Relaxed surfaces of In2TeSe4 (I4/m)

Miller indices refer to the conventional cell with roughly a = 7.8 Å, c = 7.1 Å. A slab's termination, or an adsorbate's site, needn't be the most stable one. Unless it was free, the lattice is the bulk crystal's, which may come from another functional.

A (100) slab (8 In, 16 Se and 4 Te atoms), relaxed in r2SCAN+rVV10:
28
Lattice="6.9651 0 0 0 7.566 0 0 0 28.551" pbc="T T F"
Se 0 1.434 7.142
Se 3.483 6.235 7.271
In 1.699 0.14 8.52
In 5.266 0.14 8.52
Te 3.483 3.907 8.797
Se 0 6.194 9.923
Se 3.483 1.332 10.059
Se 0 2.479 10.933
Se 3.483 5.181 11.038
Te 0 0.004 12.283
In 1.721 3.728 12.441
In 5.244 3.728 12.441
Se 3.483 2.317 13.714
Se 0 5.143 13.819
Se 3.483 6.206 14.732
Se 0 1.466 14.837
In 1.761 0.055 16.11
In 5.204 0.055 16.11
Te 3.483 3.779 16.268
Se 0 6.168 17.513
Se 3.483 1.304 17.618
Se 0 2.451 18.492
Se 3.483 5.155 18.628
Te 0 7.442 19.754
In 1.784 3.643 20.031
In 5.181 3.643 20.031
Se 0 5.114 21.28
Se 3.483 2.349 21.409

A (110) slab (12 In, 24 Se and 6 Te atoms), relaxed in r2SCAN+rVV10:
42
Lattice="6.9651 0 0 0 10.6999 0 0 0 30.3899" pbc="T T F"
Te 0 10.661 7.582
Se 3.483 2.567 7.798
Se 0 8.147 7.971
Se 3.483 6.042 9.63
In 1.84 2.813 9.726
In 5.125 2.813 9.726
Se 0 4.667 9.741
Se 3.483 9.96 9.792
Se 0 0.827 9.989
In 1.816 7.936 9.967
In 5.149 7.936 9.967
Se 3.483 2.774 11.79
Se 0 8.101 11.834
Te 3.483 0.056 12.481
Te 0 5.344 12.557
Se 0 2.607 13.237
Se 3.483 7.971 13.238
Se 3.483 4.629 15.131
Se 0 9.982 15.142
In 1.75 2.675 15.195
In 5.215 2.675 15.195
Se 0 6.068 15.248
In 1.756 8.025 15.195
In 5.209 8.025 15.195
Se 3.483 0.721 15.259
Se 0 2.743 17.153
Se 3.483 8.079 17.152
Te 0 0.006 17.833
Te 3.483 5.294 17.909
Se 3.483 2.576 18.6
Se 0 7.949 18.556
Se 0 4.523 20.401
In 1.816 8.114 20.423
In 5.149 8.114 20.423
Se 0 0.683 20.649
Se 3.483 6.09 20.598
In 1.84 2.537 20.664
In 5.125 2.537 20.664
Se 3.483 10.008 20.76
Se 0 7.903 22.419
Se 3.483 2.783 22.592
Te 0 5.389 22.808

A (101) slab (6 In, 12 Se and 3 Te atoms), relaxed in r2SCAN+rVV10:
21
Lattice="6.3836 0 0 -1.8999 6.0943 0 0 0 27.9049" pbc="T T F"
Se 2.404 1.19 6.913
Se 4.089 4.623 7.79
In 4.413 0.556 8.242
Te 1.862 3.075 8.636
Se -0.425 1.869 9.866
In -1.268 5.561 10.011
Se 1.252 5.515 10.517
Se 4.381 4.381 12.261
In 0.553 4.22 12.715
Se 1.612 1.847 12.985
Te 5.7 0.503 13.952
Se 1.504 5.254 14.919
In 2.563 2.88 15.19
Se 5.118 2.72 15.644
Se 1.864 1.585 17.388
In 4.384 1.54 17.894
Se 3.541 5.232 18.039
Te 1.253 4.026 19.268
In 0.603 0.45 19.663
Se 5.41 2.477 20.115
Se 0.712 5.911 20.992

A (121) slab (8 In, 16 Se and 4 Te atoms), relaxed in r2SCAN+rVV10:
28
Lattice="6.3836 0 0 0.6839 10.261 0 0 0 24.9922" pbc="T T F"
Se 3.978 6.421 7.278
Se 4.227 1.95 7.692
Se 6.554 9.02 7.93
Te 1.614 0.302 7.991
In 1.636 6.992 8.018
In 3.389 4.246 8.485
Se 0.725 4.566 8.461
In 5.004 1.693 10.113
Se 1.279 1.327 10.354
Se 2.353 7.205 10.882
Te 6.39 5.452 11.001
Se 4.093 3.955 11.079
Se 5.039 9.794 11.43
In 1.189 9.38 11.64
In 3.295 7.058 13.352
Se 5.828 6.644 13.562
Se 6.091 2.221 13.914
Te 3.793 0.725 13.991
Se 2.13 9.232 14.11
Se 2.52 4.85 14.638
In 5.179 4.483 14.88
Se 3.075 1.61 16.531
In 0.411 1.93 16.507
Te 2.185 5.874 17.001
In 2.848 9.445 16.974
Se 4.313 7.417 17.062
Se 5.956 4.226 17.3
Se 6.89 10.017 17.715
